Relaxed structures from a DFT study of the reaction GeH4(g) + Cl* → GeH3* + HCl(g) (exchange with a surface group; the two bonds swap partners) at a surface Ge atom next to Si on Cl-covered Si(001)-2×1

They can include metastable forms and reference structures, such as a clean host or a free molecule. Learned potentials proposed many of the starting structures, and made any amorphous part.

A slab (Cl16Ge2H36Si111), relaxed in r2SCAN+rVV10 with the first 64 atoms held:
165
Lattice="15.3748 0 0 0 15.3748 0 0 0 27.5" pbc="T T F"
H 1.922 0.789 6
H 5.766 0.789 6
H 9.609 0.789 6
H 13.453 0.789 6
H 1.922 3.055 6
H 5.766 3.055 6
H 9.609 3.055 6
H 13.453 3.055 6
H 1.922 4.633 6
H 5.766 4.633 6
H 9.609 4.633 6
H 13.453 4.633 6
H 1.922 6.899 6
H 5.766 6.899 6
H 9.609 6.899 6
H 13.453 6.899 6
H 1.922 8.476 6
H 5.766 8.476 6
H 9.609 8.476 6
H 13.453 8.476 6
H 1.922 10.742 6
H 5.766 10.742 6
H 9.609 10.742 6
H 13.453 10.742 6
H 1.922 12.32 6
H 5.766 12.32 6
H 9.609 12.32 6
H 13.453 12.32 6
H 1.922 14.586 6
H 5.766 14.586 6
H 9.609 14.586 6
H 13.453 14.586 6
Si 1.922 1.922 6.968
Si 5.766 1.922 6.968
Si 9.609 1.922 6.968
Si 13.453 1.922 6.968
Si 1.922 5.766 6.968
Si 5.766 5.766 6.968
Si 9.609 5.766 6.968
Si 13.453 5.766 6.968
Si 1.922 9.609 6.968
Si 5.766 9.609 6.968
Si 9.609 9.609 6.968
Si 13.453 9.609 6.968
Si 1.922 13.453 6.968
Si 5.766 13.453 6.968
Si 9.609 13.453 6.968
Si 13.453 13.453 6.968
Si 0 1.922 8.327
Si 3.844 1.922 8.327
Si 7.687 1.922 8.327
Si 11.531 1.922 8.327
Si 0 5.766 8.327
Si 3.844 5.766 8.327
Si 7.687 5.766 8.327
Si 11.531 5.766 8.327
Si 0 9.609 8.327
Si 3.844 9.609 8.327
Si 7.687 9.609 8.327
Si 11.531 9.609 8.327
Si 0 13.453 8.327
Si 3.844 13.453 8.327
Si 7.687 13.453 8.327
Si 11.531 13.453 8.327
Si 3.874 0 9.684
Si 7.657 0 9.684
Si 11.563 0 9.683
Si 15.344 0 9.684
Si 3.873 3.843 9.683
Si 7.658 3.844 9.685
Si 11.563 3.843 9.683
Si 15.345 3.843 9.683
Si 3.874 7.687 9.685
Si 7.657 7.687 9.685
Si 11.559 7.687 9.687
Si 15.343 7.687 9.685
Si 3.873 11.532 9.683
Si 7.658 11.531 9.685
Si 11.563 11.531 9.683
Si 15.345 11.531 9.683
Si 1.922 0 10.964
Si 9.61 0.001 10.963
Si 1.922 3.844 10.964
Si 9.612 3.843 10.964
Si 1.921 7.688 10.965
Si 9.606 7.687 10.971
Si 1.922 11.532 10.964
Si 9.612 11.531 10.964
Si 5.765 0 11.118
Si 13.453 0 11.119
Si 5.764 3.841 11.116
Si 13.454 3.842 11.118
Si 5.766 7.688 11.121
Si 13.451 7.687 11.121
Si 5.764 11.534 11.116
Si 13.454 11.532 11.118
Si 1.922 1.922 12.286
Si 9.61 1.921 12.287
Si 1.921 5.766 12.287
Si 9.608 5.762 12.291
Si 1.921 9.61 12.287
Si 9.608 9.612 12.292
Si 1.922 13.453 12.287
Si 9.61 13.454 12.285
Si 5.764 1.921 12.516
Si 13.453 1.922 12.516
Si 5.759 5.761 12.513
Si 13.453 5.763 12.515
Si 5.759 9.614 12.513
Si 13.453 9.612 12.515
Si 5.764 13.454 12.516
Si 13.454 13.453 12.516
Si 0.093 1.921 13.767
Si 3.75 1.922 13.768
Si 7.78 1.916 13.766
Si 11.439 1.922 13.768
Si 7.771 5.728 13.76
Si 0.092 5.765 13.768
Si 3.748 5.765 13.769
Si 11.442 5.76 13.771
Si 0.092 9.61 13.768
Si 3.748 9.61 13.769
Si 7.77 9.647 13.761
Si 11.442 9.615 13.771
Si 0.093 13.453 13.768
Si 3.751 13.453 13.769
Si 7.78 13.46 13.764
Si 11.439 13.454 13.766
Si 0.712 0 14.981
Si 3.131 0 14.982
Si 8.401 0 14.98
Si 10.819 0 14.981
Si 0.711 3.843 14.982
Si 3.13 3.843 14.983
Si 8.398 3.827 14.988
Si 10.818 3.84 14.986
Si 0.713 7.687 14.981
Si 3.131 7.688 14.983
Ge 8.412 7.687 14.983
Si 10.871 7.687 14.995
Si 0.711 11.531 14.982
Si 3.131 11.532 14.983
Si 8.399 11.549 14.986
Si 10.818 11.537 14.985
Cl 0.007 0 16.915
Cl 3.835 0.001 16.916
Cl 11.523 0 16.915
Cl 0.005 3.842 16.915
Cl 3.834 3.844 16.917
Cl 7.694 3.833 16.92
Cl 11.521 3.842 16.92
Cl 0.013 7.688 16.916
Cl 3.832 7.689 16.916
Cl 11.574 7.687 16.924
Cl 0.006 11.531 16.916
Cl 3.835 11.531 16.917
Cl 7.692 11.541 16.917
Cl 11.526 11.54 16.917
Cl 7.695 15.373 16.914
Cl 7.664 7.678 17.016
H 9.84 9.695 18.983
H 7.476 9.785 19.739
Ge 8.881 9.335 20.104
H 8.891 7.829 20.319
H 9.313 10.032 21.386

A slab (Cl15Ge2H35Si111), relaxed in r2SCAN+rVV10 with the first 64 atoms held:
163
Lattice="15.3748 0 0 0 15.3748 0 0 0 27.5" pbc="T T F"
H 1.922 0.789 6
H 5.766 0.789 6
H 9.609 0.789 6
H 13.453 0.789 6
H 1.922 3.055 6
H 5.766 3.055 6
H 9.609 3.055 6
H 13.453 3.055 6
H 1.922 4.633 6
H 5.766 4.633 6
H 9.609 4.633 6
H 13.453 4.633 6
H 1.922 6.899 6
H 5.766 6.899 6
H 9.609 6.899 6
H 13.453 6.899 6
H 1.922 8.476 6
H 5.766 8.476 6
H 9.609 8.476 6
H 13.453 8.476 6
H 1.922 10.742 6
H 5.766 10.742 6
H 9.609 10.742 6
H 13.453 10.742 6
H 1.922 12.32 6
H 5.766 12.32 6
H 9.609 12.32 6
H 13.453 12.32 6
H 1.922 14.586 6
H 5.766 14.586 6
H 9.609 14.586 6
H 13.453 14.586 6
Si 1.922 1.922 6.968
Si 5.766 1.922 6.968
Si 9.609 1.922 6.968
Si 13.453 1.922 6.968
Si 1.922 5.766 6.968
Si 5.766 5.766 6.968
Si 9.609 5.766 6.968
Si 13.453 5.766 6.968
Si 1.922 9.609 6.968
Si 5.766 9.609 6.968
Si 9.609 9.609 6.968
Si 13.453 9.609 6.968
Si 1.922 13.453 6.968
Si 5.766 13.453 6.968
Si 9.609 13.453 6.968
Si 13.453 13.453 6.968
Si 0 1.922 8.327
Si 3.844 1.922 8.327
Si 7.687 1.922 8.327
Si 11.531 1.922 8.327
Si 0 5.766 8.327
Si 3.844 5.766 8.327
Si 7.687 5.766 8.327
Si 11.531 5.766 8.327
Si 0 9.609 8.327
Si 3.844 9.609 8.327
Si 7.687 9.609 8.327
Si 11.531 9.609 8.327
Si 0 13.453 8.327
Si 3.844 13.453 8.327
Si 7.687 13.453 8.327
Si 11.531 13.453 8.327
Si 3.873 0 9.682
Si 7.657 0 9.684
Si 11.564 0 9.682
Si 15.344 0 9.684
Si 3.877 3.845 9.686
Si 7.657 3.843 9.684
Si 11.559 3.844 9.684
Si 15.345 3.843 9.682
Si 3.876 7.687 9.686
Si 7.656 7.687 9.686
Si 11.557 7.687 9.686
Si 15.342 7.687 9.684
Si 3.877 11.53 9.685
Si 7.658 11.531 9.684
Si 11.563 11.532 9.682
Si 15.346 11.532 9.683
Si 1.922 -0.001 10.964
Si 9.612 0.001 10.96
Si 1.922 3.843 10.962
Si 9.607 3.847 10.966
Si 1.921 7.687 10.963
Si 9.605 7.687 10.971
Si 1.923 11.53 10.964
Si 9.611 11.531 10.961
Si 5.763 0 11.115
Si 13.452 0 11.119
Si 5.77 3.848 11.124
Si 13.453 3.841 11.114
Si 5.767 7.687 11.124
Si 13.45 7.687 11.118
Si 5.769 11.527 11.122
Si 13.454 11.534 11.115
Si 1.921 1.921 12.286
Si 9.611 1.921 12.282
Si 1.918 5.764 12.285
Si 9.594 5.764 12.296
Si 1.921 9.608 12.286
Si 9.603 9.614 12.287
Si 1.922 13.452 12.287
Si 9.613 13.454 12.281
Si 5.763 1.921 12.513
Si 13.451 1.922 12.515
Si 5.775 5.769 12.53
Si 13.449 5.761 12.51
Si 5.774 9.606 12.526
Si 13.45 9.614 12.51
Si 5.763 13.454 12.512
Si 13.452 13.452 12.516
Si 0.091 1.921 13.766
Si 3.75 1.922 13.767
Si 7.78 1.916 13.758
Si 11.437 1.922 13.768
Si 0.087 5.762 13.764
Si 3.749 5.762 13.763
Si 7.784 5.774 13.8
Si 11.435 5.757 13.758
Si 0.088 9.611 13.764
Si 3.752 9.608 13.767
Si 7.79 9.605 13.78
Si 11.437 9.616 13.76
Si 0.092 13.452 13.766
Si 3.751 13.451 13.769
Si 7.78 13.463 13.754
Si 11.437 13.451 13.769
Si 0.712 -0.001 14.98
Si 3.131 -0.001 14.98
Si 8.4 0.001 14.975
Si 10.819 0 14.979
Si 0.707 3.843 14.98
Si 3.127 3.843 14.98
Si 8.391 3.831 14.973
Si 10.811 3.842 14.981
Si 0.703 7.687 14.974
Si 3.118 7.684 14.967
Si 10.849 7.685 14.965
Si 0.709 11.53 14.979
Si 3.128 11.528 14.981
Si 8.388 11.544 14.961
Si 10.808 11.531 14.981
Ge 8.399 7.698 15.112
Cl 0.009 -0.001 16.915
Cl 3.834 0 16.916
Cl 11.52 0 16.915
Cl 0.002 3.843 16.914
Cl 3.826 3.845 16.919
Cl 7.671 3.801 16.907
Cl 11.5 3.848 16.923
Cl 0.03 7.687 16.919
Cl 3.789 7.666 16.918
Cl 11.672 7.67 16.863
Cl 0.001 11.529 16.913
Cl 3.826 11.522 16.919
Cl 11.49 11.52 16.926
Cl 7.648 11.56 16.89
Cl 7.692 15.371 16.909
Ge 7.941 7.855 17.494
H 6.5 8.271 17.731
H 8.9 8.913 18.015
H 8.244 6.508 18.128
